Relaxed structures: R-3m Bi2GeTe4(0001) on Fd-3m Si(100)

7 cells of Bi2GeTe4(0001) on 8 of Si(100), with [10-10] along [011]; the film is strained by +2.4% and +1.3% in the plane and −1.5% along its normal. The learned potential PET-MAD placed the film on the substrate, for up to three pairs of terminations. DFT then relaxed up to 6 Å on each side of the interface, with the rest of the substrate held and the rest of the film rigid, and the same atoms of each slab alone.

The interface (28 Bi, 14 Ge, 16 H, 136 Si and 56 Te atoms), relaxed in r2SCAN+rVV10:
250
Lattice="-7.6806 0 0 -3.8403 -15.3612 0 0 0 64" pbc="T T F"
H -9.598 -13.702 6.988
H -5.758 -13.702 6.988
H -9.598 -9.861 6.988
H -5.758 -9.861 6.988
H -5.758 -6.021 6.988
H -1.918 -6.021 6.988
H -5.758 -2.181 6.988
H -1.918 -2.181 6.988
H -9.606 -11.671 8.138
H -5.766 -11.671 8.138
H -9.606 -7.83 8.138
H -5.766 -7.83 8.138
H -5.766 -3.99 8.138
H -1.926 -3.99 8.138
H -5.766 -0.15 8.138
H -1.926 -0.15 8.138
Si -9.601 -13.138 8.362
Si -5.761 -13.138 8.362
Si -9.601 -9.298 8.362
Si -5.761 -9.298 8.362
Si -5.761 -5.457 8.362
Si -1.92 -5.457 8.362
Si -5.761 -1.617 8.362
Si -1.92 -1.617 8.362
Si -7.682 -13.466 9.653
Si -3.842 -13.466 9.653
Si -7.682 -9.625 9.653
Si -3.842 -9.625 9.653
Si -7.682 -5.785 9.653
Si -3.842 -5.785 9.653
Si -7.682 -1.945 9.653
Si -3.842 -1.945 9.653
Si -7.68 -11.543 11.009
Si -3.84 -11.543 11.009
Si -7.68 -7.703 11.009
Si -3.84 -7.703 11.009
Si -7.68 -3.863 11.009
Si -3.84 -3.863 11.009
Si -7.68 -0.022 11.009
Si -3.84 -0.022 11.009
Si -9.601 -15.359 12.366
Si -5.761 -15.359 12.366
Si -9.601 -11.519 12.366
Si -5.761 -11.519 12.366
Si -5.761 -7.679 12.366
Si -1.921 -7.679 12.366
Si -5.761 -3.838 12.366
Si -1.921 -3.838 12.366
Si -9.601 -13.441 13.72
Si -5.76 -13.441 13.72
Si -9.601 -9.601 13.72
Si -5.76 -9.601 13.72
Si -5.76 -5.76 13.72
Si -1.92 -5.76 13.72
Si -5.76 -1.92 13.72
Si -1.92 -1.92 13.72
Si -7.681 -13.441 15.078
Si -3.84 -13.441 15.078
Si -7.681 -9.601 15.078
Si -3.84 -9.601 15.078
Si -7.681 -5.76 15.078
Si -3.84 -5.76 15.078
Si -7.681 -1.92 15.078
Si -3.84 -1.92 15.078
Si -7.681 -11.521 16.436
Si -3.84 -11.521 16.436
Si -7.681 -7.681 16.436
Si -3.84 -7.681 16.436
Si -7.681 -3.84 16.436
Si -3.84 -3.84 16.436
Si -3.84 0 16.436
Si 0 0 16.436
Si -9.601 -11.521 17.793
Si -5.76 -11.521 17.793
Si -5.76 -7.681 17.793
Si -1.92 -7.681 17.793
Si -5.76 -3.84 17.793
Si -1.92 -3.84 17.793
Si -5.76 0 17.793
Si -1.92 0 17.793
Si -9.601 -13.441 19.151
Si -5.76 -13.441 19.151
Si -9.601 -9.601 19.151
Si -5.76 -9.601 19.151
Si -5.76 -5.76 19.151
Si -1.92 -5.76 19.151
Si -5.76 -1.92 19.151
Si -1.92 -1.92 19.151
Si -7.681 -13.441 20.509
Si -3.84 -13.441 20.509
Si -7.681 -9.601 20.509
Si -3.84 -9.601 20.509
Si -7.681 -5.76 20.509
Si -3.84 -5.76 20.509
Si -7.681 -1.92 20.509
Si -3.84 -1.92 20.509
Si -7.681 -11.521 21.866
Si -3.84 -11.521 21.866
Si -7.681 -7.681 21.866
Si -3.84 -7.681 21.866
Si -7.681 -3.84 21.866
Si -3.84 -3.84 21.866
Si -3.84 0 21.866
Si 0 0 21.866
Si -9.601 -11.521 23.224
Si -5.76 -11.521 23.224
Si -5.76 -7.681 23.224
Si -1.92 -7.681 23.224
Si -5.76 -3.84 23.224
Si -1.92 -3.84 23.224
Si -5.76 0 23.224
Si -1.92 0 23.224
Si -9.601 -13.441 24.582
Si -5.76 -13.441 24.582
Si -9.601 -9.601 24.582
Si -5.76 -9.601 24.582
Si -5.76 -5.76 24.582
Si -1.92 -5.76 24.582
Si -5.76 -1.92 24.582
Si -1.92 -1.92 24.582
Si -7.686 -13.531 25.943
Si -3.836 -13.367 25.935
Si -7.677 -9.679 25.935
Si -3.845 -9.514 25.943
Si -7.666 -5.773 25.892
Si -7.665 -1.912 25.892
Si -3.847 -5.747 26.015
Si -3.847 -1.936 26.016
Si -11.5 -15.333 27.199
Si -7.659 -7.714 27.198
Si -7.658 -3.843 27.212
Si -7.713 -11.641 27.287
Si -3.872 -11.406 27.285
Si -3.829 -7.66 27.424
Si -3.82 -3.842 27.439
Si -3.829 -0.024 27.427
Si -5.793 -11.56 28.647
Si -9.636 -11.493 28.65
Si -9.683 -15.353 28.717
Si -9.477 -7.662 28.653
Si -5.841 -7.694 28.714
Si -5.837 -3.843 28.732
Si -1.788 -3.842 28.674
Si -1.795 -0.027 28.654
Si -10.408 -13.384 29.81
Si -6.556 -9.667 29.808
Si -5.109 -13.453 29.893
Si -8.94 -9.598 29.881
Si -6.607 -5.779 29.856
Si -6.612 -1.911 29.857
Si -8.993 -5.762 29.996
Si -1.319 -1.926 30.004
Te -5.779 -14.856 32.268
Te -9.604 -12.71 32.264
Te -5.782 -10.4 32.258
Te -9.622 -8.265 32.256
Te -5.689 -6.02 32.313
Te -1.922 -3.882 32.332
Te -5.686 -1.722 32.313
Bi -10.902 -14.818 34.029
Bi -7.076 -8.3 34.031
Bi -6.972 -12.779 34.121
Bi -3.15 -10.345 34.106
Bi -7.021 -3.878 34.06
Bi -2.981 -6.036 34.178
Bi -2.974 -1.717 34.181
Te -8.414 -14.796 36.101
Te -4.51 -12.703 36.062
Te -8.362 -10.4 36.059
Te -4.569 -8.322 36.091
Te -8.339 -6.044 36.116
Te -0.652 -1.695 36.112
Te -4.594 -3.872 36.161
Ge -5.805 -14.847 37.717
Ge -9.646 -12.652 37.717
Ge -5.805 -10.458 37.717
Ge -9.646 -8.264 37.717
Ge -5.805 -6.069 37.717
Ge -1.965 -3.875 37.717
Ge -5.805 -1.68 37.717
Te -10.918 -14.846 39.35
Te -7.078 -12.652 39.35
Te -3.238 -10.457 39.35
Te -7.078 -8.263 39.35
Te -3.238 -6.068 39.35
Te -7.078 -3.874 39.35
Te -3.238 -1.679 39.35
Bi -8.368 -14.847 41.408
Bi -4.528 -12.652 41.408
Bi -8.368 -10.458 41.408
Bi -4.528 -8.264 41.408
Bi -8.368 -6.069 41.408
Bi -4.528 -3.875 41.408
Bi -0.687 -1.68 41.408
Te -5.809 -14.845 43.112
Te -9.649 -12.65 43.112
Te -5.809 -10.456 43.112
Te -9.649 -8.262 43.112
Te -5.809 -6.067 43.112
Te -1.968 -3.873 43.112
Te -5.809 -1.678 43.112
Te -10.905 -14.847 46.194
Te -7.065 -12.652 46.194
Te -3.224 -10.458 46.194
Te -7.065 -8.264 46.194
Te -3.224 -6.069 46.194
Te -7.065 -3.875 46.194
Te -3.224 -1.68 46.194
Bi -8.357 -14.846 47.901
Bi -4.516 -12.652 47.901
Bi -8.357 -10.457 47.901
Bi -4.516 -8.263 47.901
Bi -8.357 -6.069 47.901
Bi -4.516 -3.874 47.901
Bi -0.676 -1.68 47.901
Te -5.793 -14.846 49.958
Te -9.633 -12.651 49.958
Te -5.793 -10.457 49.958
Te -9.633 -8.262 49.958
Te -5.793 -6.068 49.958
Te -1.953 -3.873 49.958
Te -5.793 -1.679 49.958
Ge -10.926 -14.847 51.597
Ge -7.085 -12.652 51.597
Ge -3.245 -10.458 51.597
Ge -7.085 -8.264 51.597
Ge -3.245 -6.069 51.597
Ge -7.085 -3.875 51.597
Ge -3.245 -1.68 51.597
Te -8.37 -14.844 53.221
Te -4.53 -12.65 53.221
Te -8.37 -10.455 53.221
Te -4.53 -8.261 53.221
Te -8.37 -6.066 53.221
Te -4.53 -3.872 53.221
Te -0.69 -1.678 53.221
Bi -5.828 -14.846 55.295
Bi -9.668 -12.652 55.295
Bi -5.828 -10.457 55.295
Bi -9.668 -8.263 55.295
Bi -5.828 -6.068 55.295
Bi -1.988 -3.874 55.295
Bi -5.828 -1.679 55.295
Te -10.952 -14.843 56.992
Te -7.112 -12.649 56.992
Te -3.272 -10.454 56.992
Te -7.112 -8.26 56.992
Te -3.272 -6.065 56.992
Te -7.112 -3.871 56.992
Te -3.272 -1.677 56.992

The strained slab of R-3m Bi2GeTe4(0001) alone (28 Bi, 14 Ge and 56 Te atoms), relaxed in r2SCAN+rVV10:
98
Lattice="-7.6806 0 0 -3.8403 -15.3612 0 0 0 38.4" pbc="T T F"
Te -5.627 -14.858 6.86
Te -9.468 -12.664 6.86
Te -5.627 -10.467 6.862
Te -9.466 -8.274 6.861
Te -5.63 -6.083 6.862
Te -1.79 -3.884 6.86
Te -5.629 -1.69 6.86
Bi -10.76 -14.857 8.561
Bi -6.921 -12.661 8.561
Bi -3.079 -10.466 8.561
Bi -6.919 -8.272 8.562
Bi -3.081 -6.077 8.561
Bi -6.922 -3.882 8.56
Bi -3.081 -1.688 8.562
Te -8.207 -14.858 10.636
Te -4.365 -12.662 10.636
Te -8.206 -10.468 10.635
Te -4.366 -8.275 10.637
Te -8.206 -6.081 10.635
Te -4.369 -3.885 10.634
Te -0.527 -1.691 10.636
Ge -5.671 -14.86 12.265
Ge -9.511 -12.666 12.265
Ge -5.671 -10.471 12.265
Ge -9.511 -8.277 12.265
Ge -5.671 -6.082 12.265
Ge -1.83 -3.888 12.265
Ge -5.671 -1.694 12.265
Te -10.784 -14.86 13.899
Te -6.943 -12.665 13.899
Te -3.103 -10.471 13.899
Te -6.943 -8.276 13.899
Te -3.103 -6.082 13.899
Te -6.943 -3.887 13.899
Te -3.103 -1.693 13.899
Bi -8.234 -14.86 15.956
Bi -4.393 -12.666 15.956
Bi -8.234 -10.471 15.956
Bi -4.393 -8.277 15.956
Bi -8.234 -6.082 15.956
Bi -4.393 -3.888 15.956
Bi -0.553 -1.694 15.956
Te -5.674 -14.858 17.66
Te -9.514 -12.664 17.66
Te -5.674 -10.47 17.66
Te -9.514 -8.275 17.66
Te -5.674 -6.08 17.66
Te -1.834 -3.886 17.66
Te -5.674 -1.692 17.66
Te -10.77 -14.86 20.743
Te -6.93 -12.666 20.743
Te -3.09 -10.471 20.743
Te -6.93 -8.277 20.743
Te -3.09 -6.082 20.743
Te -6.93 -3.888 20.743
Te -3.09 -1.694 20.743
Bi -8.222 -14.86 22.45
Bi -4.382 -12.665 22.45
Bi -8.222 -10.471 22.45
Bi -4.382 -8.276 22.45
Bi -8.222 -6.082 22.45
Bi -4.382 -3.887 22.45
Bi -0.541 -1.693 22.45
Te -5.659 -14.859 24.507
Te -9.499 -12.665 24.507
Te -5.659 -10.47 24.507
Te -9.499 -8.276 24.507
Te -5.659 -6.081 24.507
Te -1.818 -3.887 24.507
Te -5.659 -1.692 24.507
Ge -10.791 -14.86 26.146
Ge -6.951 -12.666 26.146
Ge -3.111 -10.471 26.146
Ge -6.951 -8.277 26.146
Ge -3.111 -6.082 26.146
Ge -6.951 -3.888 26.146
Ge -3.111 -1.694 26.146
Te -8.236 -14.858 27.769
Te -4.395 -12.663 27.769
Te -8.236 -10.469 27.769
Te -4.395 -8.274 27.769
Te -8.236 -6.08 27.769
Te -4.395 -3.885 27.769
Te -0.555 -1.691 27.769
Bi -5.693 -14.859 29.844
Bi -9.534 -12.665 29.844
Bi -5.693 -10.47 29.844
Bi -9.534 -8.276 29.844
Bi -5.693 -6.082 29.844
Bi -1.853 -3.887 29.844
Bi -5.693 -1.693 29.844
Te -10.818 -14.857 31.54
Te -6.978 -12.662 31.54
Te -3.137 -10.468 31.54
Te -6.978 -8.273 31.54
Te -3.137 -6.079 31.54
Te -6.978 -3.884 31.54
Te -3.137 -1.69 31.54
